Relaxed structures from a DFT study of these cases:
- a Si vacancy with added 2 H near the interface of SiO2 on 4H-SiC(11-20)
- a Si vacancy near the interface of SiO2 on 4H-SiC(11-20)

They can include metastable forms and reference structures, such as a clean host or a free molecule. Learned potentials proposed many of the starting structures, and made any amorphous part.

A periodic cell (C80H5O57Si106, charge +1), relaxed in HSE06:
248
Lattice="10.6618 0 0 0 10.0772 0 0.455 0.5969 26.1351" pbc="T T T"
C 8.099 2.116 0.537
Si 2.795 0.155 0.625
C 2.823 2.077 0.59
C 6.411 9.521 0.615
Si 8.112 0.213 0.722
Si 4.568 5.19 0.728
C 4.545 7.078 0.665
C 10.046 7.223 0.75
Si 6.337 7.623 0.668
Si 1.02 2.637 0.77
Si 6.327 2.728 0.775
C 0.93 4.533 0.788
C 6.331 4.598 0.831
Si 9.918 5.355 0.795
C 1.074 9.516 0.755
Si 1.17 7.672 0.896
Si 9.016 2.731 2.138
Si 5.444 0.15 2.159
Si 0.121 0.174 2.223
Si 3.693 2.668 2.183
C 3.68 4.553 2.248
C 7.267 7.11 2.229
Si 3.714 7.714 2.25
Si 9.042 7.774 2.236
C 3.669 9.618 2.199
C 9.01 9.66 2.237
C 5.456 2.038 2.263
C 0.115 2.057 2.264
C 9.023 4.622 2.277
Si 1.908 5.164 2.29
Si 7.247 5.227 2.313
C 1.98 7.033 2.38
Si 2.795 0.17 3.742
C 2.788 2.061 3.74
C 8.128 2.091 3.723
C 6.352 9.619 3.727
Si 8.121 0.198 3.757
Si 1.007 2.682 3.789
Si 6.347 2.684 3.779
C 1.012 4.563 3.822
C 6.344 4.574 3.819
Si 4.574 5.202 3.779
Si 9.907 5.216 3.806
C 4.609 7.101 3.779
C 9.912 7.117 3.788
Si 1.031 7.722 3.822
Si 6.375 7.735 3.763
C 1.023 9.611 3.765
Si 0.126 0.171 5.299
Si 5.459 0.171 5.276
C 0.122 2.061 5.324
C 5.458 2.063 5.316
Si 3.68 2.687 5.281
Si 9.011 2.696 5.285
C 3.683 4.577 5.318
C 9.014 4.583 5.333
Si 1.91 5.206 5.333
Si 7.24 5.212 5.331
C 7.249 7.108 5.313
Si 3.695 7.727 5.301
Si 9.019 7.737 5.312
C 3.685 9.615 5.29
C 9.008 9.628 5.301
C 1.919 7.101 5.35
Si 2.792 0.171 6.818
Si 8.121 0.178 6.831
C 2.79 2.065 6.827
C 8.12 2.07 6.835
Si 6.345 2.692 6.844
Si 4.577 5.211 6.842
C 4.582 7.107 6.845
Si 6.356 7.733 6.837
C 1.015 9.619 6.847
C 6.345 9.621 6.831
Si 1.012 2.689 6.851
C 1.018 4.577 6.87
C 6.349 4.581 6.865
Si 9.906 5.213 6.854
C 9.909 7.109 6.854
Si 1.021 7.73 6.859
C 5.454 2.071 8.391
C 10.781 2.068 8.399
Si 3.679 2.698 8.351
Si 9.007 2.694 8.373
C 3.686 4.581 8.383
C 9.017 4.582 8.389
Si 1.908 5.208 8.393
Si 7.244 5.213 8.386
C 1.913 7.104 8.398
C 7.244 7.108 8.381
Si 3.681 7.723 8.361
Si 9.021 7.732 8.379
C 3.675 9.621 8.377
C 9.007 9.62 8.375
Si 5.458 10.257 8.364
Si 10.777 10.254 8.372
Si 2.736 0.236 9.851
C 2.776 2.092 9.886
C 8.118 2.066 9.918
Si 0.994 2.7 9.938
Si 6.35 2.696 9.922
C 1.019 4.581 9.936
C 6.361 4.581 9.929
Si 4.587 5.183 9.91
Si 9.907 5.212 9.915
C 4.583 7.089 9.907
C 9.92 7.108 9.918
Si 1.025 7.732 9.916
Si 6.375 7.725 9.915
C 1.004 9.626 9.924
C 6.341 9.622 9.917
Si 8.126 10.249 9.907
H 4.077 8.956 10.61
Si 3.669 2.68 11.422
C 7.279 7.102 11.442
C 9.003 9.62 11.447
C 3.705 9.652 11.395
C 5.454 2.092 11.476
C 10.769 2.077 11.504
Si 8.998 2.69 11.456
C 3.692 4.565 11.46
C 9.031 4.577 11.45
Si 1.909 5.181 11.474
Si 7.257 5.204 11.461
C 1.904 7.088 11.463
Si 3.682 7.5 11.477
Si 9.052 7.733 11.456
Si 5.506 10.307 11.459
Si 10.773 10.259 11.463
C 2.742 2.002 12.888
C 4.663 7.01 12.927
C 8.087 2.043 12.989
Si 6.339 2.69 13.042
C 1.079 4.605 13.047
C 6.383 4.567 13.017
Si 4.602 5.123 13.02
Si 9.944 5.22 12.967
C 9.95 7.104 12.999
Si 1.06 7.729 13.024
Si 6.396 7.737 12.954
C 0.999 9.604 12.993
C 6.307 9.629 12.983
Si 2.749 10.204 12.989
Si 8.092 10.226 12.984
Si 1.014 2.706 13.054
Si 3.57 2.572 14.425
Si 8.98 2.726 14.439
Si 3.857 7.666 14.418
C 9.034 4.605 14.473
Si 7.285 5.296 14.498
C 2.076 7.194 14.529
C 7.258 7.158 14.502
Si 9.02 7.693 14.527
C 3.723 9.506 14.461
C 8.989 9.55 14.458
Si 10.696 10.213 14.506
C 5.359 2.034 14.56
C 10.727 2.031 14.586
C 3.718 4.474 14.584
Si 1.989 5.31 14.597
Si 5.449 10.218 14.575
H 8.502 9.932 15.363
H 2.865 2.05 15.611
O 4.759 7.263 15.741
O 0.958 5.05 15.817
O 6.421 4.994 15.846
O 9.702 6.915 15.841
O 0.556 9.453 15.848
O 3.044 9.479 15.753
O 6.197 9.461 15.821
O 5.464 2.674 15.858
Si 10.014 5.306 15.912
O 8.461 2.329 15.955
O 0.337 2.43 15.969
Si 4.984 4.261 15.996
Si 6.297 7.819 15.983
Si 1.778 8.4 15.961
Si 9.69 2.798 16.939
O 9.601 4.417 17.206
O 1.666 7.617 17.349
O 4.35 4.588 17.422
O 6.943 7.491 17.428
O 9.697 2.064 18.334
Si 7.155 8.118 18.928
Si 4.536 4.28 18.995
Si 1.713 7.802 18.957
O 8.591 8.872 18.981
O 5.839 9.036 19.141
O 3.283 8.061 19.228
O 3.972 2.824 19.299
O 0.602 8.916 19.337
O 6.099 4.323 19.362
O 3.733 10.448 19.625
O 1.384 6.479 19.834
Si 9.317 2.121 19.905
O 3.728 5.343 19.869
Si 4.397 9.028 19.867
Si 9.818 9.213 20.007
O 7.769 2.475 20.12
O 7.189 7.073 20.145
Si 3.299 1.747 20.264
O 1.708 1.978 20.271
O 9.671 0.667 20.455
Si 6.871 3.699 20.643
O 10.173 3.209 20.726
Si 2.455 5.711 20.788
Si 0.991 2.982 21.313
O 7.728 4.869 21.331
O 1.751 4.401 21.389
O 9.722 8.419 21.398
O 4.586 8.651 21.421
Si 7.169 6.353 21.594
O 5.817 3.228 21.746
O 3.723 1.787 21.816
O 3.014 6.614 22.013
O 5.652 6.368 22.167
Si 4.401 7.369 22.389
Si 5.007 2.211 22.678
O 8.107 7.011 22.73
O 1.007 2.319 22.797
Si 8.986 8.359 22.827
O 5.905 0.931 23.011
O 7.991 9.582 23.152
Si 7.196 0.665 23.942
O 4.391 7.885 23.915
O 8.083 2.024 23.958
O 4.54 2.917 24.041
O 10.128 8.28 23.977
O 10.04 3.776 24.073
Si 0.856 3.139 24.176
O 2.222 4.023 24.362
O 7.591 4.556 24.461
Si 8.646 3.304 24.767
Si 3.639 3.668 25.13
Si 3.953 8.347 25.385
Si 10.299 8.978 25.415
O 6.481 10.472 25.401
Si 7.766 5.789 25.524
O 7.444 7.408 25.483
O 0.963 9.951 25.549
O 3.867 9.983 25.494
O 9.146 10.109 25.545
O 0.762 2.451 25.645
O 4.315 5.092 25.55
H 6.008 2.884 25.748
O 9.373 5.645 25.702
O 2.468 7.741 25.719
H 1.909 5.529 26.051

A periodic cell (C80H5O57Si106, net moment 1 μB), relaxed in HSE06:
248
Lattice="10.6618 0 0 0 10.0772 0 0.455 0.5969 26.1351" pbc="T T T"
C 8.105 2.112 0.54
Si 2.801 0.149 0.631
C 2.828 2.073 0.593
C 6.417 9.518 0.619
Si 8.118 0.208 0.728
Si 4.573 5.186 0.735
C 4.551 7.074 0.666
Si 6.344 7.618 0.674
Si 1.026 2.633 0.776
Si 6.332 2.724 0.782
C 0.936 4.529 0.791
C 6.338 4.594 0.836
Si 9.924 5.35 0.802
C 10.052 7.219 0.751
C 1.079 9.511 0.756
Si 1.176 7.668 0.9
Si 9.022 2.726 2.147
Si 5.45 0.144 2.167
Si 0.128 0.168 2.228
Si 3.699 2.663 2.19
C 7.273 7.105 2.23
Si 9.049 7.769 2.242
C 3.675 9.613 2.201
C 9.016 9.656 2.238
C 5.462 2.033 2.266
C 0.121 2.052 2.267
C 3.686 4.548 2.25
C 9.029 4.617 2.281
Si 1.914 5.158 2.297
Si 7.253 5.222 2.322
Si 3.721 7.71 2.255
C 1.986 7.028 2.381
C 2.795 2.056 3.742
C 8.134 2.085 3.725
C 6.358 9.614 3.728
Si 2.803 0.163 3.753
Si 8.127 0.192 3.764
Si 1.014 2.676 3.797
Si 6.353 2.679 3.787
C 1.019 4.558 3.824
C 6.351 4.569 3.821
Si 4.581 5.198 3.787
Si 9.914 5.211 3.814
C 4.615 7.097 3.778
C 9.919 7.112 3.789
Si 1.039 7.717 3.829
Si 6.382 7.73 3.77
C 1.03 9.606 3.764
Si 0.132 0.163 5.305
Si 5.465 0.164 5.286
C 0.128 2.055 5.326
C 5.465 2.057 5.317
Si 3.691 2.683 5.286
Si 9.017 2.69 5.294
C 3.691 4.572 5.319
C 9.02 4.577 5.335
Si 1.917 5.201 5.34
Si 7.245 5.206 5.34
C 1.927 7.093 5.349
C 7.257 7.102 5.312
Si 3.703 7.722 5.31
Si 9.026 7.732 5.319
C 3.691 9.611 5.294
C 9.014 9.623 5.301
Si 2.795 0.161 6.847
Si 8.132 0.17 6.841
C 2.8 2.07 6.828
C 8.127 2.064 6.837
C 4.59 7.096 6.84
Si 6.362 7.726 6.844
C 1.013 9.596 6.833
C 6.356 9.614 6.829
Si 1.015 2.694 6.857
Si 6.351 2.684 6.855
C 1.024 4.577 6.872
C 6.356 4.573 6.868
Si 4.583 5.204 6.853
Si 9.91 5.208 6.863
C 9.915 7.102 6.855
Si 1.03 7.717 6.867
H 1.908 0.965 8.385
C 5.463 2.06 8.392
C 10.783 2.074 8.405
Si 3.691 2.693 8.374
Si 9.005 2.691 8.384
C 3.694 4.577 8.39
C 9.021 4.578 8.392
Si 1.918 5.206 8.405
Si 7.247 5.208 8.397
C 1.923 7.1 8.4
C 7.253 7.103 8.379
Si 3.702 7.715 8.375
Si 9.027 7.729 8.387
C 3.706 9.594 8.375
C 9.018 9.618 8.379
Si 5.469 10.241 8.375
Si 10.805 10.243 8.389
C 2.791 2.067 9.906
C 8.12 2.064 9.923
Si 6.345 2.685 9.937
C 1.03 4.58 9.944
C 6.362 4.574 9.934
Si 4.588 5.203 9.927
Si 9.916 5.208 9.922
C 4.596 7.094 9.901
C 9.922 7.101 9.918
Si 1.032 7.721 9.934
Si 6.369 7.727 9.913
C 1.005 9.603 9.947
C 6.351 9.617 9.916
Si 2.787 10.236 9.904
Si 8.127 10.246 9.915
Si 1.01 2.697 9.957
Si 3.674 2.682 11.44
C 7.283 7.104 11.439
Si 3.707 7.713 11.426
Si 5.443 10.25 11.45
C 5.446 2.066 11.478
C 10.772 2.079 11.512
Si 9.002 2.69 11.461
C 3.699 4.563 11.461
C 9.035 4.578 11.453
Si 1.933 5.21 11.478
Si 7.259 5.207 11.463
C 1.934 7.101 11.46
Si 9.053 7.735 11.455
C 3.679 9.603 11.45
C 9.006 9.622 11.451
Si 10.781 10.255 11.476
C 2.734 2.034 12.91
C 4.653 7.037 12.895
Si 6.386 7.741 12.948
C 8.084 2.047 12.991
Si 6.331 2.687 13.033
C 1.083 4.621 13.047
C 6.38 4.571 13.015
Si 4.601 5.16 13.003
Si 9.952 5.232 12.964
C 9.958 7.114 12.996
Si 1.077 7.745 13.008
C 1.001 9.621 13.008
C 6.305 9.631 12.982
Si 2.767 10.232 12.983
Si 8.083 10.227 12.981
Si 1.016 2.723 13.061
Si 3.57 2.596 14.43
Si 8.978 2.733 14.436
Si 3.862 7.686 14.391
C 9.037 4.613 14.47
Si 7.287 5.304 14.49
C 2.079 7.21 14.528
C 7.263 7.163 14.495
Si 9.023 7.703 14.518
C 3.715 9.527 14.48
C 8.988 9.559 14.46
Si 10.697 10.219 14.506
C 5.357 2.044 14.559
C 10.722 2.041 14.589
C 3.726 4.5 14.583
Si 1.995 5.33 14.592
Si 5.445 10.224 14.569
H 8.495 9.935 15.363
H 2.878 2.087 15.63
O 4.761 7.272 15.726
O 0.962 5.064 15.817
O 9.701 6.925 15.84
O 3.057 9.484 15.786
O 6.201 9.471 15.821
O 5.476 2.694 15.854
O 6.431 5.012 15.85
Si 10.018 5.319 15.902
O 0.561 9.466 15.855
O 8.458 2.346 15.959
O 0.336 2.44 15.975
Si 4.991 4.281 15.981
Si 6.295 7.827 15.965
Si 1.786 8.414 15.953
Si 9.689 2.817 16.932
O 9.606 4.434 17.206
O 1.666 7.626 17.346
O 4.362 4.598 17.42
O 6.935 7.503 17.423
O 9.693 2.086 18.335
Si 1.717 7.804 18.947
Si 7.154 8.126 18.915
Si 4.545 4.282 18.984
O 8.593 8.878 18.983
O 3.288 8.054 19.234
O 5.843 9.049 19.152
O 3.992 2.82 19.295
O 0.61 8.919 19.345
O 6.104 4.33 19.37
O 3.72 10.445 19.628
O 1.387 6.482 19.83
Si 9.32 2.13 19.901
O 3.729 5.332 19.871
Si 4.397 9.031 19.866
Si 9.822 9.219 20.002
O 7.772 2.478 20.133
O 7.191 7.08 20.137
Si 3.306 1.753 20.259
O 1.717 1.997 20.269
O 9.679 0.675 20.449
Si 6.875 3.706 20.648
O 10.175 3.213 20.733
Si 2.458 5.716 20.783
Si 0.994 2.992 21.315
O 7.733 4.877 21.332
O 1.747 4.414 21.397
O 9.727 8.431 21.399
O 4.586 8.66 21.424
Si 7.172 6.363 21.585
O 3.733 1.791 21.811
O 5.826 3.238 21.758
O 3.018 6.618 22.009
O 5.656 6.376 22.161
Si 4.403 7.375 22.387
Si 5.013 2.214 22.68
O 8.109 7.019 22.723
O 1.015 2.323 22.797
Si 8.99 8.364 22.826
O 5.911 0.935 23.013
O 7.995 9.586 23.152
Si 7.201 0.667 23.947
O 4.393 7.884 23.916
O 8.089 2.025 23.961
O 4.54 2.913 24.044
O 10.13 8.281 23.978
O 10.046 3.773 24.076
Si 0.863 3.139 24.18
O 2.228 4.023 24.364
O 7.599 4.555 24.464
Si 8.652 3.302 24.776
Si 3.644 3.665 25.137
Si 3.959 8.343 25.389
Si 10.303 8.974 25.419
O 6.487 10.471 25.403
Si 7.772 5.786 25.532
O 7.45 7.405 25.485
O 0.967 9.948 25.549
O 3.872 9.979 25.496
O 9.151 10.106 25.546
O 0.77 2.449 25.645
O 4.323 5.088 25.553
O 9.38 5.641 25.706
O 2.473 7.738 25.719
H 6.016 2.886 25.751
H 1.916 5.524 26.056

A periodic cell (C80H5O57Si106, net moment 1 μB), relaxed in HSE06:
248
Lattice="10.6618 0 0 0 10.0772 0 0.455 0.5969 26.1351" pbc="T T T"
C 8.115 2.116 0.528
Si 2.807 0.155 0.621
C 2.835 2.078 0.576
C 6.424 9.521 0.609
Si 8.126 0.212 0.719
Si 4.581 5.19 0.716
C 4.559 7.078 0.655
C 10.059 7.223 0.744
Si 6.352 7.622 0.663
Si 1.034 2.637 0.769
Si 6.342 2.729 0.764
C 0.944 4.533 0.782
C 6.346 4.598 0.821
Si 9.932 5.354 0.792
C 1.087 9.515 0.751
Si 1.183 7.672 0.896
Si 9.032 2.73 2.135
Si 5.457 0.149 2.155
Si 0.135 0.173 2.224
C 5.472 2.038 2.245
Si 3.709 2.669 2.167
C 3.695 4.553 2.23
C 7.281 7.109 2.219
Si 3.728 7.716 2.245
Si 9.056 7.773 2.235
C 3.682 9.618 2.192
C 9.024 9.659 2.231
C 0.13 2.057 2.26
C 9.036 4.621 2.27
Si 1.922 5.163 2.289
Si 7.26 5.226 2.308
C 1.993 7.034 2.376
Si 2.808 0.173 3.741
C 2.805 2.063 3.71
C 8.147 2.089 3.712
C 6.366 9.615 3.717
Si 8.135 0.196 3.756
Si 1.026 2.681 3.789
Si 6.366 2.682 3.765
C 1.024 4.562 3.815
C 6.358 4.575 3.808
Si 4.586 5.209 3.765
Si 9.922 5.214 3.803
C 4.622 7.106 3.767
C 9.924 7.116 3.783
Si 1.043 7.722 3.824
Si 6.389 7.735 3.758
C 1.035 9.612 3.763
Si 3.708 2.699 5.248
Si 0.139 0.168 5.307
Si 5.472 0.164 5.273
C 0.143 2.058 5.322
C 5.483 2.051 5.286
Si 9.035 2.693 5.28
C 3.689 4.593 5.288
C 9.031 4.58 5.324
Si 1.919 5.208 5.331
Si 7.26 5.216 5.325
C 1.926 7.103 5.35
C 7.261 7.109 5.303
Si 3.705 7.731 5.3
Si 9.03 7.734 5.313
C 3.693 9.617 5.288
C 9.019 9.624 5.297
Si 2.8 0.163 6.835
Si 8.13 0.173 6.835
C 2.783 2.05 6.774
C 8.15 2.065 6.819
Si 6.377 2.7 6.815
Si 4.6 5.223 6.818
C 4.591 7.12 6.831
Si 6.364 7.732 6.836
C 6.352 9.618 6.827
Si 1.018 2.685 6.866
C 1.028 4.571 6.87
C 6.379 4.593 6.853
Si 9.912 5.205 6.86
C 9.914 7.102 6.853
Si 1.028 7.723 6.87
C 1.021 9.614 6.852
Si 4.008 2.913 7.844
C 5.523 2.042 8.379
C 10.789 2.054 8.416
Si 9.008 2.68 8.381
C 3.693 4.637 8.381
C 9.019 4.568 8.389
Si 1.905 5.197 8.408
Si 7.248 5.207 8.39
C 1.911 7.093 8.403
C 7.244 7.101 8.379
Si 3.69 7.72 8.375
Si 9.018 7.721 8.386
C 3.669 9.624 8.393
C 9.006 9.611 8.379
Si 5.454 10.236 8.374
Si 10.784 10.235 8.394
H 2.954 2.271 9.117
C 8.108 2.054 9.925
Si 6.336 2.679 9.939
C 1.015 4.554 9.95
C 6.351 4.566 9.928
Si 4.579 5.197 9.931
Si 9.901 5.191 9.925
C 4.583 7.089 9.904
C 9.904 7.081 9.921
Si 1.01 7.7 9.936
Si 6.356 7.718 9.913
C 0.978 9.579 9.941
C 6.333 9.607 9.916
Si 8.11 10.236 9.916
Si 0.929 2.669 10.008
Si 2.75 10.174 9.961
C 2.642 1.956 10.103
C 7.264 7.089 11.443
Si 3.692 7.684 11.439
C 5.423 2.049 11.476
Si 3.652 2.666 11.481
Si 8.962 2.675 11.479
C 3.683 4.544 11.461
C 9.015 4.562 11.458
Si 1.915 5.188 11.482
Si 7.241 5.194 11.465
C 1.915 7.08 11.463
Si 9.033 7.716 11.458
C 3.663 9.565 11.477
C 8.982 9.602 11.455
Si 5.423 10.232 11.453
Si 10.753 10.233 11.484
C 10.714 2.057 11.552
C 4.636 7.011 12.905
C 2.711 2.014 12.95
C 8.049 2.028 13.005
Si 6.302 2.668 13.041
C 6.361 4.551 13.018
Si 4.582 5.138 13.01
Si 9.933 5.213 12.969
C 9.939 7.095 13
Si 1.059 7.724 13.013
Si 6.366 7.722 12.953
C 0.98 9.6 13.012
C 6.282 9.613 12.987
Si 2.747 10.21 13.004
Si 8.059 10.208 12.987
Si 0.991 2.703 13.081
C 1.064 4.601 13.053
Si 8.951 2.714 14.446
Si 3.845 7.663 14.401
Si 3.546 2.578 14.466
C 9.018 4.594 14.475
Si 7.269 5.287 14.493
C 7.246 7.146 14.498
C 2.061 7.19 14.533
Si 9.005 7.684 14.521
C 3.696 9.504 14.495
C 8.967 9.54 14.464
Si 10.675 10.2 14.511
C 5.332 2.026 14.571
C 10.696 2.021 14.602
C 3.707 4.481 14.593
Si 1.976 5.311 14.599
Si 5.425 10.206 14.578
H 8.473 9.914 15.368
H 2.868 2.081 15.678
O 4.747 7.252 15.735
O 0.942 5.043 15.823
O 9.684 6.908 15.843
O 3.041 9.459 15.801
O 6.185 9.452 15.827
O 5.467 2.683 15.861
O 6.417 5 15.855
Si 9.999 5.301 15.908
O 0.542 9.446 15.858
O 8.434 2.331 15.971
O 0.312 2.419 15.986
Si 4.977 4.27 15.988
Si 6.281 7.808 15.97
Si 1.766 8.392 15.96
Si 9.667 2.801 16.941
O 9.585 4.419 17.212
O 4.349 4.59 17.426
O 6.928 7.488 17.427
O 1.645 7.602 17.351
O 9.68 2.071 18.344
Si 1.709 7.791 18.95
Si 7.148 8.12 18.915
Si 4.541 4.271 18.988
O 8.588 8.872 18.98
O 5.835 9.044 19.145
O 3.284 8.036 19.225
O 4.007 2.801 19.294
O 0.606 8.913 19.344
O 6.103 4.332 19.367
O 3.697 10.429 19.618
O 1.379 6.475 19.839
Si 9.311 2.118 19.911
O 3.717 5.311 19.879
Si 4.388 9.02 19.856
Si 9.817 9.21 20.001
O 7.764 2.471 20.14
O 7.187 7.08 20.141
Si 3.305 1.74 20.253
O 1.718 2.002 20.263
O 9.671 0.663 20.457
Si 6.87 3.705 20.647
O 10.169 3.201 20.739
Si 2.45 5.707 20.791
Si 0.991 2.984 21.316
O 7.731 4.875 21.331
O 1.733 4.411 21.408
O 9.725 8.415 21.394
O 4.579 8.651 21.415
Si 7.171 6.359 21.587
O 3.736 1.77 21.805
O 5.814 3.241 21.751
O 3.016 6.611 22.012
O 5.654 6.372 22.162
Si 4.401 7.371 22.384
Si 5.013 2.207 22.671
O 8.107 7.015 22.726
O 1.02 2.31 22.795
Si 8.992 8.359 22.824
O 5.921 0.934 23.002
O 8.002 9.585 23.146
Si 7.21 0.669 23.938
O 8.097 2.027 23.948
O 4.396 7.889 23.908
O 4.54 2.906 24.034
O 10.136 8.281 23.973
O 10.054 3.775 24.063
Si 0.87 3.138 24.172
O 2.232 4.025 24.351
O 7.609 4.559 24.451
Si 8.661 3.305 24.763
Si 3.648 3.667 25.123
Si 3.964 8.348 25.382
Si 10.31 8.977 25.413
O 6.494 10.476 25.394
O 4.332 5.091 25.533
Si 7.783 5.791 25.519
O 7.459 7.41 25.474
O 0.973 9.953 25.545
O 3.878 9.984 25.487
O 9.157 10.109 25.537
O 0.774 2.454 25.639
H 6.029 2.894 25.729
O 9.39 5.647 25.693
O 2.479 7.743 25.714
H 1.924 5.529 26.046

A periodic cell (C80H5O57Si106, charge -1), relaxed in HSE06:
248
Lattice="10.6618 0 0 0 10.0772 0 0.455 0.5969 26.1351" pbc="T T T"
C 8.104 2.113 0.541
Si 2.801 0.148 0.633
C 2.827 2.073 0.594
C 6.416 9.518 0.621
Si 8.118 0.207 0.732
Si 4.572 5.186 0.74
C 4.55 7.074 0.666
C 10.05 7.219 0.749
Si 6.343 7.618 0.678
Si 1.024 2.633 0.781
Si 6.33 2.724 0.787
C 0.935 4.528 0.791
C 6.336 4.594 0.838
Si 9.922 5.349 0.807
C 1.078 9.511 0.756
Si 1.175 7.667 0.901
Si 5.449 0.144 2.172
Si 0.128 0.167 2.234
Si 3.697 2.664 2.198
Si 9.021 2.726 2.154
C 7.272 7.105 2.23
Si 9.048 7.768 2.247
C 3.675 9.613 2.197
C 9.016 9.655 2.237
C 5.461 2.033 2.267
C 0.119 2.051 2.267
C 3.685 4.548 2.251
C 9.028 4.617 2.282
Si 1.913 5.158 2.302
Si 7.251 5.222 2.328
Si 3.72 7.709 2.262
C 1.985 7.028 2.376
C 2.794 2.056 3.742
C 8.133 2.084 3.725
C 6.358 9.614 3.727
Si 2.803 0.163 3.754
Si 8.128 0.191 3.769
Si 1.013 2.675 3.803
Si 6.35 2.679 3.795
C 1.018 4.557 3.824
C 6.349 4.569 3.822
Si 4.579 5.199 3.796
Si 9.913 5.21 3.82
C 4.613 7.097 3.78
C 9.918 7.111 3.787
Si 1.039 7.716 3.831
Si 6.379 7.729 3.777
C 1.03 9.605 3.764
Si 0.136 0.161 5.315
Si 5.464 0.163 5.292
C 0.127 2.051 5.323
C 5.464 2.058 5.319
Si 3.685 2.684 5.301
Si 9.018 2.69 5.3
C 3.69 4.573 5.322
C 9.019 4.577 5.334
Si 1.916 5.2 5.348
Si 7.243 5.208 5.347
C 1.925 7.095 5.342
C 7.253 7.102 5.312
Si 3.704 7.719 5.328
Si 9.022 7.73 5.324
C 3.69 9.61 5.283
C 9.017 9.621 5.298
Si 2.806 0.171 6.831
Si 8.13 0.168 6.842
C 2.794 2.063 6.827
C 8.128 2.064 6.836
C 9.915 7.103 6.847
C 1.025 9.611 6.849
C 6.36 9.614 6.825
Si 1.018 2.681 6.862
Si 6.351 2.688 6.861
C 1.022 4.561 6.865
C 6.355 4.576 6.869
Si 4.579 5.215 6.867
Si 9.915 5.207 6.866
C 4.58 7.104 6.858
Si 1.03 7.717 6.867
Si 6.352 7.723 6.854
C 3.713 9.644 8.332
C 5.468 2.065 8.392
C 10.79 2.066 8.397
Si 3.679 2.671 8.385
Si 9.02 2.69 8.385
C 3.693 4.562 8.39
C 9.027 4.577 8.392
Si 1.916 5.194 8.4
Si 7.253 5.209 8.4
C 1.901 7.064 8.361
C 7.264 7.102 8.376
Si 9.04 7.725 8.394
Si 3.662 7.75 8.438
C 9.013 9.616 8.373
Si 5.468 10.25 8.369
Si 10.786 10.252 8.392
C 2.79 2.03 9.9
C 8.128 2.061 9.92
Si 1.028 2.676 9.948
Si 6.354 2.684 9.935
C 1.034 4.565 9.941
C 6.372 4.565 9.932
Si 4.596 5.194 9.925
Si 9.93 5.218 9.921
C 4.637 7.064 9.896
C 9.947 7.109 9.917
Si 6.377 7.72 9.911
Si 1.105 7.753 9.929
H 2.809 8.375 9.911
C 0.972 9.649 9.93
C 6.349 9.616 9.914
Si 2.796 10.158 9.916
Si 8.126 10.242 9.915
Si 3.666 2.667 11.42
C 7.294 7.104 11.439
Si 3.67 7.743 11.359
Si 9.066 7.732 11.446
C 5.453 2.07 11.475
C 10.773 2.083 11.514
Si 9.009 2.693 11.457
C 3.699 4.552 11.456
C 9.04 4.58 11.451
Si 1.931 5.2 11.48
Si 7.264 5.21 11.458
C 1.913 7.069 11.493
C 3.704 9.636 11.499
C 9.005 9.62 11.454
Si 5.45 10.257 11.458
Si 10.776 10.263 11.468
C 2.732 2.039 12.912
C 4.645 7.044 12.873
Si 6.376 7.739 12.936
C 8.086 2.047 12.989
Si 6.331 2.691 13.026
C 6.381 4.574 13.013
Si 4.599 5.173 12.987
Si 9.955 5.232 12.961
C 9.954 7.112 13.002
Si 1.075 7.739 13.009
C 1.001 9.62 13.003
C 6.315 9.631 12.986
Si 2.771 10.239 12.995
Si 8.087 10.224 12.981
Si 1.016 2.722 13.06
C 1.08 4.612 13.054
Si 3.571 2.602 14.421
Si 8.978 2.732 14.431
Si 3.863 7.686 14.368
C 9.036 4.612 14.471
Si 7.285 5.307 14.484
C 2.08 7.211 14.533
C 7.26 7.165 14.492
Si 9.019 7.703 14.513
C 3.714 9.529 14.493
C 8.992 9.558 14.463
Si 10.701 10.215 14.5
C 5.358 2.047 14.555
C 10.72 2.036 14.589
C 3.728 4.504 14.579
Si 1.994 5.331 14.587
Si 5.445 10.225 14.564
H 8.497 9.936 15.364
H 2.886 2.096 15.628
O 4.758 7.273 15.719
O 0.963 5.068 15.82
O 9.694 6.926 15.844
O 3.07 9.478 15.809
O 6.2 9.474 15.825
O 5.481 2.7 15.851
O 6.433 5.017 15.852
Si 10.018 5.321 15.896
Si 1.795 8.413 15.949
O 0.571 9.469 15.854
O 8.457 2.348 15.96
O 0.337 2.438 15.978
Si 4.992 4.286 15.966
Si 6.29 7.829 15.951
Si 9.69 2.821 16.924
O 9.609 4.437 17.207
O 4.366 4.597 17.415
O 6.923 7.509 17.422
O 1.663 7.63 17.351
O 9.691 2.094 18.334
Si 1.714 7.807 18.944
Si 7.149 8.131 18.906
Si 4.546 4.282 18.974
O 8.588 8.885 18.984
O 3.286 8.05 19.246
O 5.841 9.057 19.161
O 4.008 2.816 19.295
O 6.103 4.34 19.376
O 0.609 8.924 19.352
O 3.705 10.443 19.633
O 1.382 6.487 19.832
Si 9.319 2.136 19.896
O 3.72 5.322 19.867
Si 4.394 9.033 19.868
Si 9.819 9.225 20
O 7.771 2.484 20.137
O 7.19 7.086 20.133
Si 3.309 1.758 20.258
O 1.721 2.012 20.268
O 9.677 0.682 20.448
Si 6.874 3.713 20.649
O 10.173 3.217 20.734
Si 2.456 5.719 20.779
Si 0.992 2.999 21.317
O 7.734 4.885 21.331
O 1.739 4.424 21.403
O 9.725 8.44 21.399
O 4.583 8.667 21.429
Si 7.171 6.371 21.579
O 3.737 1.796 21.811
O 5.828 3.245 21.763
O 3.02 6.621 22.005
O 5.655 6.382 22.156
Si 4.402 7.379 22.388
Si 5.014 2.22 22.683
O 8.106 7.027 22.719
O 1.015 2.327 22.797
Si 8.988 8.372 22.826
O 5.913 0.941 23.015
O 7.992 9.593 23.15
O 4.392 7.884 23.917
Si 7.202 0.673 23.953
O 8.09 2.03 23.96
O 4.538 2.918 24.045
O 10.128 8.286 23.977
O 10.045 3.774 24.075
Si 0.864 3.143 24.182
O 2.23 4.025 24.361
O 7.6 4.559 24.464
Si 8.653 3.306 24.783
Si 3.643 3.666 25.144
Si 3.958 8.343 25.394
Si 10.3 8.975 25.424
O 6.486 10.473 25.404
Si 7.771 5.786 25.538
O 7.449 7.405 25.485
O 0.962 9.951 25.549
O 3.87 9.98 25.492
O 9.145 10.107 25.543
O 0.771 2.451 25.644
O 4.322 5.09 25.553
O 9.379 5.64 25.707
O 2.469 7.742 25.714
H 6.018 2.891 25.752
H 1.914 5.526 26.056
